Relaxed structures from a DFT study of SiH2OH adsorbed on Mo(110)

They can include metastable forms and reference structures, such as a clean host or a free molecule. Learned potentials proposed many of the starting structures, and made any amorphous part.

A slab (H3Mo64OSi), relaxed in rev-vdW-DF2 with the first 32 atoms held:
69
Lattice="10.9074 0 0 -3.6358 10.2836 0 0 0 25" pbc="T T F"
Mo 0 0 6
Mo 2.727 0 6
Mo 5.454 0 6
Mo 8.181 0 6
Mo -0.909 2.571 6
Mo 1.818 2.571 6
Mo 4.545 2.571 6
Mo 7.272 2.571 6
Mo -1.818 5.142 6
Mo 0.909 5.142 6
Mo 3.636 5.142 6
Mo 6.363 5.142 6
Mo -2.727 7.713 6
Mo 0 7.713 6
Mo 2.727 7.713 6
Mo 5.454 7.713 6
Mo 0.909 1.285 8.226
Mo 3.636 1.285 8.226
Mo 6.363 1.285 8.226
Mo 9.089 1.285 8.226
Mo 0 3.856 8.226
Mo 2.727 3.856 8.226
Mo 5.454 3.856 8.226
Mo 8.181 3.856 8.226
Mo -0.909 6.427 8.226
Mo 1.818 6.427 8.226
Mo 4.545 6.427 8.226
Mo 7.272 6.427 8.226
Mo -1.818 8.998 8.226
Mo 0.909 8.998 8.226
Mo 3.636 8.998 8.226
Mo 6.363 8.998 8.226
Mo -1.809 5.167 10.443
Mo 1.792 10.262 10.435
Mo 2.723 0.003 10.458
Mo 10.896 0.005 10.469
Mo 1.817 2.566 10.459
Mo 4.547 2.569 10.467
Mo 7.278 2.557 10.452
Mo 9.991 2.583 10.472
Mo 0.914 5.139 10.473
Mo 3.642 5.135 10.469
Mo 6.37 5.134 10.467
Mo -0.006 7.707 10.467
Mo 2.729 7.708 10.47
Mo 5.456 7.71 10.459
Mo 8.176 7.717 10.459
Mo 4.526 10.269 10.457
Mo 0.935 1.283 12.622
Mo 3.622 1.302 12.614
Mo 6.331 1.274 12.601
Mo 0.029 3.855 12.589
Mo 2.748 3.854 12.609
Mo 5.441 3.854 12.641
Mo 8.174 3.91 12.636
Mo -0.901 6.437 12.593
Mo 1.81 6.439 12.606
Mo 4.554 6.407 12.605
Mo 7.254 6.465 12.608
Mo -1.812 9.004 12.595
Mo 0.923 9.009 12.593
Mo 3.648 8.988 12.601
Mo 6.378 8.965 12.62
Mo 9.158 1.232 12.681
H 9.215 1.429 14.495
Si 7.658 2.269 14.483
H 8.34 3.811 14.475
O 7.407 2.295 16.118
H 6.87 1.568 16.472

A slab (H3Mo64OSi), relaxed in rev-vdW-DF2 with the first 32 atoms held:
69
Lattice="10.9074 0 0 -3.6358 10.2836 0 0 0 25" pbc="T T F"
Mo 0 0 6
Mo 2.727 0 6
Mo 5.454 0 6
Mo 8.181 0 6
Mo -0.909 2.571 6
Mo 1.818 2.571 6
Mo 4.545 2.571 6
Mo 7.272 2.571 6
Mo -1.818 5.142 6
Mo 0.909 5.142 6
Mo 3.636 5.142 6
Mo 6.363 5.142 6
Mo -2.727 7.713 6
Mo 0 7.713 6
Mo 2.727 7.713 6
Mo 5.454 7.713 6
Mo 0.909 1.285 8.226
Mo 3.636 1.285 8.226
Mo 6.363 1.285 8.226
Mo 9.089 1.285 8.226
Mo 0 3.856 8.226
Mo 2.727 3.856 8.226
Mo 5.454 3.856 8.226
Mo 8.181 3.856 8.226
Mo -0.909 6.427 8.226
Mo 1.818 6.427 8.226
Mo 4.545 6.427 8.226
Mo 7.272 6.427 8.226
Mo -1.818 8.998 8.226
Mo 0.909 8.998 8.226
Mo 3.636 8.998 8.226
Mo 6.363 8.998 8.226
Mo -0.896 2.597 10.437
Mo 2.708 7.685 10.426
Mo 0.003 0.005 10.47
Mo 2.724 0.005 10.451
Mo 8.191 0 10.458
Mo 1.826 2.57 10.462
Mo 4.555 2.564 10.471
Mo 7.276 2.569 10.468
Mo 0.91 5.135 10.46
Mo 3.642 5.132 10.461
Mo 6.363 5.146 10.451
Mo -1.82 5.158 10.453
Mo -0.006 7.72 10.466
Mo 5.451 7.708 10.469
Mo 8.168 7.723 10.464
Mo 1.818 10.28 10.479
Mo 0.929 1.274 12.606
Mo 3.655 1.284 12.609
Mo 9.128 1.324 12.637
Mo 0.024 3.845 12.586
Mo 2.714 3.872 12.618
Mo 5.45 3.853 12.602
Mo 8.155 3.901 12.607
Mo -0.927 6.429 12.589
Mo 1.841 6.401 12.597
Mo 4.588 6.393 12.603
Mo 7.273 6.429 12.622
Mo 3.596 8.918 12.637
Mo -1.819 9.004 12.614
Mo 0.849 9.036 12.615
Mo 6.369 1.282 12.69
Mo 6.385 8.985 12.673
H 7.887 2.29 13.727
H 2.151 8.084 13.702
Si 4.71 10.086 14.439
O 4.613 10.206 16.083
H 8.873 0.522 16.525

A slab (H3Mo64OSi), relaxed in rev-vdW-DF2 with the first 32 atoms held:
69
Lattice="10.9074 0 0 -3.6358 10.2836 0 0 0 25" pbc="T T F"
Mo 0 0 6
Mo 2.727 0 6
Mo 5.454 0 6
Mo 8.181 0 6
Mo -0.909 2.571 6
Mo 1.818 2.571 6
Mo 4.545 2.571 6
Mo 7.272 2.571 6
Mo -1.818 5.142 6
Mo 0.909 5.142 6
Mo 3.636 5.142 6
Mo 6.363 5.142 6
Mo -2.727 7.713 6
Mo 0 7.713 6
Mo 2.727 7.713 6
Mo 5.454 7.713 6
Mo 0.909 1.285 8.226
Mo 3.636 1.285 8.226
Mo 6.363 1.285 8.226
Mo 9.089 1.285 8.226
Mo 0 3.856 8.226
Mo 2.727 3.856 8.226
Mo 5.454 3.856 8.226
Mo 8.181 3.856 8.226
Mo -0.909 6.427 8.226
Mo 1.818 6.427 8.226
Mo 4.545 6.427 8.226
Mo 7.272 6.427 8.226
Mo -1.818 8.998 8.226
Mo 0.909 8.998 8.226
Mo 3.636 8.998 8.226
Mo 6.363 8.998 8.226
Mo 3.618 5.111 10.43
Mo 0.007 7.712 10.448
Mo 0.009 0.016 10.454
Mo 2.733 0.001 10.465
Mo 8.187 0.013 10.457
Mo -0.912 2.576 10.466
Mo 1.814 2.57 10.467
Mo 4.551 2.565 10.465
Mo 7.273 2.577 10.458
Mo 0.899 5.142 10.461
Mo 6.357 5.144 10.469
Mo 9.077 5.152 10.464
Mo 2.728 7.705 10.458
Mo 5.457 7.726 10.469
Mo 8.173 7.712 10.476
Mo 1.833 10.278 10.468
Mo 0.912 1.291 12.614
Mo 3.632 1.294 12.603
Mo 6.375 1.296 12.611
Mo 9.091 1.279 12.597
Mo 2.71 3.832 12.584
Mo 5.468 3.821 12.611
Mo -0.001 3.856 12.599
Mo 8.16 3.901 12.607
Mo 4.498 6.35 12.588
Mo 1.773 6.441 12.599
Mo -0.901 6.451 12.617
Mo -1.771 9.033 12.563
Mo 0.944 8.992 12.611
Mo 6.345 9.025 12.63
Mo 7.351 6.435 12.676
Mo 3.64 9.023 12.687
H 4.754 6.156 14.433
O 6.65 7.753 14.523
Si 4.821 7.82 14.606
H 7.244 8.093 15.222
H 4.627 7.911 16.089

A slab (H3Mo64OSi), relaxed in rev-vdW-DF2 with the first 32 atoms held:
69
Lattice="10.9074 0 0 -3.6358 10.2836 0 0 0 25" pbc="T T F"
Mo 0 0 6
Mo 2.727 0 6
Mo 5.454 0 6
Mo 8.181 0 6
Mo -0.909 2.571 6
Mo 1.818 2.571 6
Mo 4.545 2.571 6
Mo 7.272 2.571 6
Mo -1.818 5.142 6
Mo 0.909 5.142 6
Mo 3.636 5.142 6
Mo 6.363 5.142 6
Mo -2.727 7.713 6
Mo 0 7.713 6
Mo 2.727 7.713 6
Mo 5.454 7.713 6
Mo 0.909 1.285 8.226
Mo 3.636 1.285 8.226
Mo 6.363 1.285 8.226
Mo 9.089 1.285 8.226
Mo 0 3.856 8.226
Mo 2.727 3.856 8.226
Mo 5.454 3.856 8.226
Mo 8.181 3.856 8.226
Mo -0.909 6.427 8.226
Mo 1.818 6.427 8.226
Mo 4.545 6.427 8.226
Mo 7.272 6.427 8.226
Mo -1.818 8.998 8.226
Mo 0.909 8.998 8.226
Mo 3.636 8.998 8.226
Mo 6.363 8.998 8.226
Mo 6.377 5.156 10.443
Mo 5.444 0.008 10.472
Mo 8.178 0 10.456
Mo 1.813 2.557 10.457
Mo 4.528 2.571 10.47
Mo 7.267 2.576 10.47
Mo 9.997 2.57 10.457
Mo -1.815 5.139 10.465
Mo 0.913 5.136 10.462
Mo 3.65 5.148 10.459
Mo -2.729 7.715 10.469
Mo 0.001 7.713 10.466
Mo 2.729 7.711 10.453
Mo 5.452 7.717 10.464
Mo -0.916 10.278 10.455
Mo 7.268 10.281 10.464
Mo 6.41 1.249 12.589
Mo 0.908 1.285 12.592
Mo 9.091 1.287 12.604
Mo -0.01 3.855 12.612
Mo 2.688 3.876 12.64
Mo 5.487 3.86 12.646
Mo 8.205 3.857 12.607
Mo -0.914 6.43 12.603
Mo 1.821 6.419 12.607
Mo 4.527 6.449 12.595
Mo 7.277 6.435 12.594
Mo -1.824 8.985 12.608
Mo 0.905 8.973 12.579
Mo 3.633 8.991 12.609
Mo 6.361 9.002 12.602
Mo 3.621 1.283 12.675
H 5.639 3.562 14.513
Si 4.037 3.205 14.669
O 4.249 1.456 14.847
H 3.694 0.985 15.498
H 3.8 3.635 16.086

A slab (H3Mo64OSi), relaxed in rev-vdW-DF2 with the first 32 atoms held:
69
Lattice="10.9074 0 0 -3.6358 10.2836 0 0 0 25" pbc="T T F"
Mo 0 0 6
Mo 2.727 0 6
Mo 5.454 0 6
Mo 8.181 0 6
Mo -0.909 2.571 6
Mo 1.818 2.571 6
Mo 4.545 2.571 6
Mo 7.272 2.571 6
Mo -1.818 5.142 6
Mo 0.909 5.142 6
Mo 3.636 5.142 6
Mo 6.363 5.142 6
Mo -2.727 7.713 6
Mo 0 7.713 6
Mo 2.727 7.713 6
Mo 5.454 7.713 6
Mo 0.909 1.285 8.226
Mo 3.636 1.285 8.226
Mo 6.363 1.285 8.226
Mo 9.089 1.285 8.226
Mo 0 3.856 8.226
Mo 2.727 3.856 8.226
Mo 5.454 3.856 8.226
Mo 8.181 3.856 8.226
Mo -0.909 6.427 8.226
Mo 1.818 6.427 8.226
Mo 4.545 6.427 8.226
Mo 7.272 6.427 8.226
Mo -1.818 8.998 8.226
Mo 0.909 8.998 8.226
Mo 3.636 8.998 8.226
Mo 6.363 8.998 8.226
Mo 3.661 5.162 10.432
Mo 2.716 0.009 10.463
Mo 5.449 0.001 10.464
Mo 8.179 0 10.469
Mo 1.804 2.572 10.471
Mo 4.543 2.576 10.464
Mo 7.271 2.574 10.458
Mo 10.001 2.558 10.468
Mo -1.812 5.138 10.463
Mo 0.928 5.147 10.464
Mo 6.367 5.14 10.455
Mo -2.726 7.71 10.457
Mo 0 7.713 10.458
Mo 2.724 7.715 10.468
Mo 5.459 7.721 10.466
Mo 7.269 10.273 10.456
Mo 3.655 1.292 12.611
Mo 6.354 1.283 12.602
Mo 9.07 1.278 12.583
Mo 2.765 3.843 12.623
Mo 5.466 3.846 12.614
Mo 8.153 3.861 12.613
Mo 1.813 6.436 12.602
Mo 4.535 6.413 12.59
Mo 7.269 6.428 12.595
Mo -0.921 6.455 12.608
Mo -1.813 8.976 12.594
Mo 0.904 9.009 12.607
Mo 3.636 8.99 12.607
Mo 6.35 8.985 12.6
Mo 0.922 1.238 12.662
Mo -0.066 3.904 12.653
H -0.148 3.789 14.519
Si 1.426 3.267 14.67
O 0.956 1.583 14.9
H 1.577 0.99 15.361
H 1.627 3.749 16.077
